Relaxed structures: Fd-3m SrPd2(110) on Fm-3m Pd(110)

1 cell of SrPd2(110) on 4 of Pd(110), with [1-10] along [1-10]; the film is strained by −0.5% and −0.5% in the plane and +0.7% along its normal. The learned potential PET-MAD placed the film on the substrate, for up to three pairs of terminations. DFT then relaxed up to 6 Å on each side of the interface, with the rest of the substrate held and the rest of the film rigid, and the same atoms of each slab alone.

The interface (56 Pd and 10 Sr atoms), relaxed in r2SCAN+rVV10:
66
Lattice="5.5115 0 0 0 7.7944 0 0 0 38.4" pbc="T T F"
Pd 0.008 0 6.841
Pd 2.763 0 6.841
Pd 0.008 3.897 6.841
Pd 2.763 3.897 6.841
Pd 1.385 1.949 8.111
Pd 4.141 1.949 8.111
Pd 1.385 5.847 8.111
Pd 4.141 5.847 8.111
Pd 0.006 0.002 9.523
Pd 2.762 0.002 9.523
Pd 0.006 3.899 9.523
Pd 2.762 3.899 9.523
Pd 1.379 1.95 10.895
Pd 4.135 1.95 10.895
Pd 1.379 5.847 10.895
Pd 4.135 5.847 10.895
Pd 0 0 12.243
Pd 2.756 0 12.243
Pd 0 3.897 12.243
Pd 2.756 3.897 12.243
Pd 1.377 1.957 13.621
Pd 4.133 1.956 13.62
Pd 1.377 5.838 13.62
Pd 4.133 5.837 13.621
Pd 2.754 -0.001 14.972
Pd 5.51 -0.001 14.972
Pd 2.753 3.897 15.002
Pd 5.509 3.897 15.002
Pd 1.374 1.956 16.37
Pd 4.13 1.957 16.401
Pd 1.375 5.837 16.403
Pd 4.13 5.838 16.37
Pd 2.751 0.001 17.694
Pd 5.506 -0.001 17.694
Pd 2.752 3.894 17.762
Pd 5.508 3.898 17.762
Pd 1.369 1.93 19.067
Pd 4.125 5.86 19.066
Sr 4.124 1.184 20.083
Sr 1.368 6.6 20.074
Pd 2.744 3.894 20.457
Pd 5.499 3.893 20.457
Pd 1.366 1.914 21.765
Pd 4.121 5.875 21.764
Sr 4.12 2.879 23.097
Sr 1.364 4.912 23.094
Pd 2.743 7.791 23.099
Pd 5.498 7.792 23.099
Pd 1.365 1.946 24.499
Pd 4.121 5.843 24.499
Sr 4.121 0.972 25.893
Pd 2.744 3.893 25.892
Pd 5.498 3.895 25.893
Sr 1.365 6.816 25.893
Pd 1.368 1.912 27.271
Pd 4.123 5.88 27.271
Sr 4.123 2.907 28.59
Sr 1.366 4.882 28.588
Pd 2.745 0.001 28.71
Pd 5.502 0.001 28.709
Pd 1.37 1.828 30.144
Pd 4.126 5.965 30.139
Pd 2.747 3.898 31.176
Pd 5.502 3.897 31.179
Sr 4.125 1.28 31.589
Sr 1.37 6.53 31.572

The strained slab of Fd-3m SrPd2(110) alone (20 Pd and 10 Sr atoms), relaxed in r2SCAN+rVV10:
30
Lattice="5.5115 0 0 0 7.7944 0 0 0 25.6" pbc="T T F"
Pd 1.364 1.966 6.562
Pd 4.12 5.821 6.561
Sr 1.364 6.659 7.449
Sr 4.12 1.127 7.452
Pd 2.742 3.894 7.93
Pd 5.497 3.894 7.93
Pd 1.364 1.876 9.201
Pd 4.12 5.911 9.201
Sr 4.12 2.876 10.519
Sr 1.364 4.91 10.519
Pd 2.741 7.79 10.558
Pd 5.497 7.791 10.558
Pd 1.364 1.944 11.934
Pd 4.119 5.841 11.934
Sr 4.12 0.971 13.329
Pd 2.743 3.891 13.328
Pd 5.497 3.894 13.329
Sr 1.364 6.814 13.329
Pd 1.366 1.91 14.706
Pd 4.122 5.878 14.706
Sr 4.122 2.905 16.026
Sr 1.365 4.88 16.024
Pd 2.744 7.794 16.146
Pd 5.5 7.793 16.144
Pd 1.369 1.827 17.58
Pd 4.124 5.963 17.575
Pd 2.745 3.896 18.612
Pd 5.501 3.895 18.615
Sr 4.123 1.279 19.024
Sr 1.369 6.529 19.008

The interface (56 Pd and 10 Sr atoms), relaxed in r2SCAN+rVV10:
66
Lattice="5.5115 0 0 0 7.7944 0 0 0 40.32" pbc="T T F"
Pd 0.008 0 7.334
Pd 2.763 0 7.334
Pd 0.008 3.897 7.334
Pd 2.763 3.897 7.334
Pd 1.385 1.949 8.603
Pd 4.141 1.949 8.603
Pd 1.385 5.847 8.603
Pd 4.141 5.847 8.603
Pd 0.006 0.002 10.016
Pd 2.762 0.002 10.016
Pd 0.006 3.899 10.016
Pd 2.762 3.899 10.016
Pd 1.379 1.95 11.388
Pd 4.135 1.95 11.388
Pd 1.379 5.847 11.388
Pd 4.135 5.847 11.388
Pd 0 0 12.736
Pd 2.756 0 12.736
Pd 0 3.897 12.736
Pd 2.756 3.897 12.736
Pd 1.377 1.936 14.109
Pd 4.133 1.932 14.124
Pd 1.377 5.856 14.104
Pd 4.133 5.858 14.114
Pd 2.759 0.012 15.506
Pd 5.505 0.012 15.505
Pd 2.759 3.878 15.451
Pd 5.506 3.878 15.451
Pd 1.376 5.872 16.83
Pd 1.376 1.911 16.909
Pd 4.132 5.861 16.876
Pd 4.132 1.916 16.959
Pd 2.761 3.896 18.13
Pd 5.502 3.896 18.13
Pd 2.77 7.784 18.291
Pd 5.494 7.784 18.29
Pd 1.375 5.726 19.52
Sr 1.376 2.264 20.166
Sr 4.13 4.755 20.609
Pd 2.784 7.538 20.942
Pd 5.473 7.539 20.941
Pd 4.129 1.73 22.187
Pd 1.373 5.571 22.207
Sr 1.373 0.834 23.491
Pd 2.752 3.663 23.515
Pd 5.504 3.662 23.516
Sr 4.129 6.555 23.577
Pd 4.127 1.733 24.945
Pd 1.372 5.605 24.943
Sr 1.372 2.688 26.311
Sr 4.127 4.639 26.311
Pd 2.75 7.56 26.31
Pd 5.504 7.562 26.311
Pd 4.127 1.716 27.705
Pd 1.371 5.612 27.705
Sr 1.369 0.776 29.066
Pd 2.753 3.654 29.111
Pd 5.503 3.655 29.111
Sr 4.126 6.574 29.057
Pd 1.375 5.573 30.409
Pd 4.129 1.814 30.545
Pd 2.759 7.593 31.671
Pd 5.498 7.591 31.672
Sr 1.372 2.465 32.101
Sr 4.128 4.891 32.092
Pd 1.373 5.611 33.031

The strained slab of Fd-3m SrPd2(110) alone (20 Pd and 10 Sr atoms), relaxed in r2SCAN+rVV10:
30
Lattice="5.5115 0 0 0 7.7944 0 0 0 26.88" pbc="T T F"
Pd 1.368 5.555 6.711
Sr 1.368 2.459 7.648
Sr 4.124 4.841 7.666
Pd 2.751 7.557 8.071
Pd 5.496 7.557 8.071
Pd 4.124 1.796 9.216
Pd 1.368 5.541 9.331
Pd 2.747 3.642 10.634
Pd 5.499 3.642 10.634
Sr 1.367 0.762 10.664
Sr 4.123 6.553 10.675
Pd 4.123 1.709 12.041
Pd 1.367 5.587 12.059
Sr 1.367 2.668 13.428
Sr 4.122 4.619 13.428
Pd 2.746 7.54 13.428
Pd 5.5 7.542 13.428
Pd 4.122 1.696 14.822
Pd 1.367 5.593 14.822
Sr 1.365 0.756 16.183
Pd 2.748 3.634 16.228
Pd 5.498 3.635 16.229
Sr 4.121 6.555 16.174
Pd 1.37 5.553 17.526
Pd 4.124 1.794 17.662
Pd 2.754 7.574 18.788
Pd 5.493 7.571 18.789
Sr 1.368 2.445 19.218
Sr 4.124 4.871 19.209
Pd 1.369 5.591 20.148

The interface (56 Pd and 10 Sr atoms), relaxed in r2SCAN+rVV10:
66
Lattice="5.5115 0 0 0 7.7944 0 0 0 38.4" pbc="T T F"
Pd 0.008 0 6.754
Pd 2.763 0 6.754
Pd 0.008 3.897 6.754
Pd 2.763 3.897 6.754
Pd 1.385 1.949 8.023
Pd 4.141 1.949 8.023
Pd 1.385 5.847 8.023
Pd 4.141 5.847 8.023
Pd 0.006 0.002 9.435
Pd 2.762 0.002 9.435
Pd 0.006 3.899 9.435
Pd 2.762 3.899 9.435
Pd 1.379 1.95 10.807
Pd 4.135 1.95 10.807
Pd 1.379 5.847 10.807
Pd 4.135 5.847 10.807
Pd 0 0 12.155
Pd 2.756 0 12.155
Pd 0 3.897 12.155
Pd 2.756 3.897 12.155
Pd 1.379 1.949 13.503
Pd 4.135 1.95 13.503
Pd 1.377 5.847 13.547
Pd 4.133 5.846 13.547
Pd 2.754 3.96 14.856
Pd 5.51 7.735 14.855
Pd 5.511 3.981 14.974
Pd 2.755 7.715 14.974
Pd 1.377 1.952 16.144
Pd 4.132 1.951 16.144
Pd 1.371 5.848 16.494
Pd 4.127 5.85 16.494
Pd 5.505 0.264 17.486
Pd 2.75 3.641 17.488
Pd 2.746 0.027 17.883
Pd 5.502 3.878 17.881
Pd 1.359 1.956 19.277
Pd 4.115 1.951 19.278
Sr 2.714 5.059 19.591
Sr 5.469 6.642 19.589
Pd 2.716 0.063 20.769
Pd 5.473 3.848 20.768
Sr 5.468 1.005 22.119
Sr 2.712 2.907 22.122
Pd 1.331 5.856 22.237
Pd 4.086 5.854 22.237
Pd 2.709 0.038 23.548
Pd 5.465 3.878 23.547
Pd 1.33 1.959 24.933
Pd 4.088 1.957 24.933
Sr 2.709 4.88 24.933
Sr 5.465 6.83 24.933
Pd 2.709 0.01 26.327
Pd 5.465 3.907 26.327
Sr 5.463 0.942 27.716
Sr 2.708 2.977 27.717
Pd 1.332 5.857 27.718
Pd 4.086 5.857 27.718
Pd 5.466 3.96 29.047
Pd 2.711 7.753 29.049
Pd 1.332 1.96 30.297
Pd 4.09 1.959 30.295
Sr 2.711 4.694 30.841
Sr 5.468 7.016 30.834
Pd 2.711 0.056 31.685
Pd 5.466 3.868 31.685

The strained slab of Fd-3m SrPd2(110) alone (20 Pd and 10 Sr atoms), relaxed in r2SCAN+rVV10:
30
Lattice="5.5115 0 0 0 7.7944 0 0 0 25.6" pbc="T T F"
Sr 2.704 4.612 6.604
Sr 5.46 7.12 6.592
Pd 1.326 1.964 6.982
Pd 4.081 1.964 6.982
Pd 5.46 4.038 8.033
Pd 2.704 7.681 8.031
Pd 1.325 5.86 9.453
Pd 4.081 5.86 9.453
Sr 5.459 0.971 9.561
Sr 2.703 2.952 9.563
Pd 2.703 0.002 10.869
Pd 5.458 3.923 10.87
Pd 1.324 1.963 12.273
Pd 4.081 1.961 12.272
Sr 2.703 4.883 12.272
Sr 5.458 6.834 12.272
Pd 2.702 0.013 13.666
Pd 5.458 3.911 13.666
Sr 5.456 0.945 15.055
Sr 2.701 2.981 15.056
Pd 1.325 5.861 15.057
Pd 4.08 5.861 15.057
Pd 5.459 3.963 16.386
Pd 2.705 7.757 16.388
Pd 1.325 1.964 17.636
Pd 4.083 1.963 17.634
Sr 2.704 4.698 18.18
Sr 5.461 7.02 18.173
Pd 2.704 0.06 19.024
Pd 5.46 3.871 19.024
